Relaxed structures: Fm-3m Rb2O(111) on P63/mmc WSe2(0001)

4 cells of Rb2O(111) on 9 of WSe2(0001), with [01-1] along [11-20]; the film is strained by +4.4% and +4.4% in the plane and −5.1% along its normal. The learned potential PET-MAD placed the film on the substrate, for up to three pairs of terminations. DFT then relaxed up to 6 Å on each side of the interface, with the rest of the substrate held and the rest of the film rigid, and the same atoms of each slab alone.

The interface (20 O, 40 Rb, 72 Se and 36 W atoms), relaxed in r2SCAN+rVV10:
168
Lattice="9.8979 0 0 -4.949 8.5719 0 0 0 57.6" pbc="T T F"
Se 1.656 0.946 7.196
Se 4.955 0.946 7.196
Se 8.255 0.946 7.196
Se 0.006 3.803 7.196
Se 3.306 3.803 7.196
Se 6.605 3.803 7.196
Se -1.643 6.66 7.196
Se 1.656 6.66 7.196
Se 4.955 6.66 7.196
W 0.004 1.898 8.859
W 3.303 1.898 8.859
W 6.602 1.898 8.859
W -1.646 4.755 8.859
W 1.653 4.755 8.859
W 4.953 4.755 8.859
W -3.296 7.613 8.859
W 0.004 7.613 8.859
W 3.303 7.613 8.859
Se 1.654 0.945 10.52
Se 4.953 0.945 10.52
Se 8.252 0.945 10.52
Se 0.004 3.802 10.52
Se 3.303 3.802 10.52
Se 6.603 3.802 10.52
Se -1.646 6.66 10.52
Se 1.653 6.66 10.52
Se 4.953 6.66 10.52
Se 0 1.905 13.836
Se 3.299 1.905 13.836
Se 6.599 1.905 13.836
Se -1.65 4.762 13.836
Se 1.65 4.762 13.836
Se 4.949 4.762 13.836
Se -3.299 7.619 13.836
Se 0 7.619 13.836
Se 3.299 7.619 13.836
W 1.65 0.952 15.502
W 4.949 0.952 15.502
W 8.248 0.952 15.502
W 0 3.81 15.502
W 3.299 3.81 15.502
W 6.599 3.81 15.502
W -1.65 6.667 15.502
W 1.65 6.667 15.502
W 4.949 6.667 15.502
Se 0 1.905 17.168
Se 3.299 1.905 17.168
Se 6.599 1.905 17.168
Se -1.65 4.762 17.168
Se 1.65 4.762 17.168
Se 4.949 4.762 17.168
Se -3.299 7.619 17.168
Se 0 7.619 17.168
Se 3.299 7.619 17.168
Se 1.65 0.952 20.378
Se 4.949 0.952 20.378
Se 8.248 0.952 20.378
Se 0 3.81 20.378
Se 3.299 3.81 20.378
Se 6.599 3.81 20.378
Se -1.65 6.667 20.378
Se 1.65 6.667 20.378
Se 4.949 6.667 20.378
W 0 1.905 22.044
W 3.299 1.905 22.044
W 6.599 1.905 22.044
W -1.65 4.762 22.044
W 1.65 4.762 22.044
W 4.949 4.762 22.044
W -3.299 7.619 22.044
W 0 7.619 22.044
W 3.299 7.619 22.044
Se 1.65 0.952 23.71
Se 4.949 0.952 23.71
Se 8.248 0.952 23.71
Se 0 3.81 23.71
Se 3.299 3.81 23.71
Se 6.599 3.81 23.71
Se -1.65 6.667 23.71
Se 1.65 6.667 23.71
Se 4.949 6.667 23.71
Se -0.024 1.912 26.96
Se 3.28 1.908 26.964
Se 6.575 1.907 26.964
Se -1.667 4.766 26.959
Se 1.626 4.763 26.96
Se 4.928 4.758 26.953
Se -3.314 7.628 26.953
Se -0.021 7.626 26.964
Se 3.27 7.627 26.953
W 1.626 0.962 28.628
W 4.928 0.956 28.639
W 8.227 0.96 28.63
W -0.022 3.814 28.632
W 3.274 3.812 28.63
W 6.583 3.813 28.628
W -1.668 6.669 28.63
W 1.625 6.666 28.628
W 4.927 6.671 28.608
Se -0.023 1.904 30.304
Se 3.274 1.908 30.306
Se 6.577 1.912 30.306
Se -1.675 4.769 30.304
Se 1.632 4.768 30.304
Se 4.931 4.779 30.275
Se -3.334 7.621 30.275
Se -0.019 7.621 30.306
Se 3.287 7.614 30.276
Rb 4.608 3.554 33.463
Rb -0.029 3.811 33.45
Rb -2.129 7.967 33.464
Rb 2.368 8.498 33.462
O 4.915 0.957 34.586
O -0.293 1.065 34.662
O 2.477 4.963 34.665
O -2.291 5.417 34.665
Rb 4.914 6.672 35.207
Rb 2.274 2.243 35.468
Rb 7.351 2.606 35.465
Rb 0.173 6.595 35.465
Rb 4.916 0.957 37.306
Rb -0.132 0.911 37.354
Rb 2.529 5.184 37.355
Rb -2.502 5.351 37.356
O 2.441 2.387 38.245
O 7.39 2.387 38.245
O -0.034 6.673 38.245
O 4.915 6.673 38.245
Rb -0.035 3.815 39.149
Rb 4.914 3.815 39.149
Rb -2.509 8.101 39.149
Rb 2.439 8.101 39.149
Rb 2.439 2.386 41.021
Rb 7.388 2.386 41.021
Rb -0.035 6.672 41.021
Rb 4.914 6.672 41.021
O -0.034 3.816 41.921
O 4.915 3.816 41.921
O -2.508 8.102 41.921
O 2.441 8.102 41.921
Rb -0.035 0.958 42.825
Rb 4.914 0.958 42.825
Rb -2.509 5.244 42.825
Rb 2.44 5.244 42.825
Rb -0.035 3.815 44.698
Rb 4.914 3.815 44.698
Rb -2.51 8.101 44.698
Rb 2.439 8.101 44.698
O -0.034 0.959 45.597
O 4.915 0.959 45.597
O -2.508 5.245 45.597
O 2.441 5.245 45.597
Rb 2.44 2.385 46.499
Rb 7.389 2.385 46.499
Rb -0.034 6.671 46.499
Rb 4.915 6.671 46.499
Rb -0.032 0.959 48.4
Rb 4.917 0.959 48.4
Rb -2.507 5.245 48.4
Rb 2.442 5.245 48.4
O 2.435 2.375 49.289
O 7.384 2.375 49.289
O -0.039 6.661 49.289
O 4.91 6.661 49.289
Rb -0.029 3.818 50.374
Rb 4.92 3.818 50.374
Rb -2.503 8.104 50.374
Rb 2.446 8.104 50.374

The strained slab of Fm-3m Rb2O(111) alone (20 O and 40 Rb atoms), relaxed in r2SCAN+rVV10:
60
Lattice="9.8979 0 0 -4.949 8.5719 0 0 0 30.24" pbc="T T F"
Rb 4.659 3.652 6.738
Rb -2.244 7.96 6.737
Rb 2.421 8.396 6.742
Rb -0.035 3.808 6.778
O 4.907 0.954 7.732
O -0.27 1.048 7.841
O 2.469 4.997 7.84
O -2.328 5.394 7.842
Rb 4.913 6.671 8.601
Rb 2.304 2.253 8.719
Rb 7.339 2.569 8.717
Rb 0.137 6.614 8.718
Rb 4.913 0.955 10.542
Rb -0.125 0.938 10.602
Rb 2.497 5.178 10.602
Rb -2.487 5.327 10.606
O 2.438 2.387 11.489
O 7.387 2.387 11.489
O -0.037 6.673 11.489
O 4.912 6.673 11.489
Rb -0.038 3.815 12.393
Rb 4.911 3.815 12.393
Rb -2.512 8.101 12.393
Rb 2.437 8.101 12.393
Rb 2.436 2.386 14.266
Rb 7.385 2.386 14.266
Rb -0.038 6.672 14.266
Rb 4.911 6.672 14.266
O -0.037 3.816 15.166
O 4.912 3.816 15.166
O -2.511 8.102 15.166
O 2.438 8.102 15.166
Rb -0.038 0.958 16.069
Rb 4.911 0.958 16.069
Rb -2.512 5.244 16.069
Rb 2.437 5.244 16.069
Rb -0.038 3.815 17.942
Rb 4.911 3.815 17.942
Rb -2.513 8.101 17.942
Rb 2.436 8.101 17.942
O -0.037 0.958 18.842
O 4.912 0.958 18.842
O -2.511 5.244 18.842
O 2.438 5.244 18.842
Rb 2.438 2.385 19.744
Rb 7.386 2.385 19.744
Rb -0.037 6.671 19.744
Rb 4.912 6.671 19.744
Rb -0.035 0.959 21.645
Rb 4.914 0.959 21.645
Rb -2.51 5.245 21.645
Rb 2.439 5.245 21.645
O 2.432 2.375 22.534
O 7.381 2.375 22.534
O -0.042 6.661 22.534
O 4.907 6.661 22.534
Rb -0.031 3.817 23.619
Rb 4.918 3.817 23.619
Rb -2.506 8.104 23.619
Rb 2.443 8.104 23.619
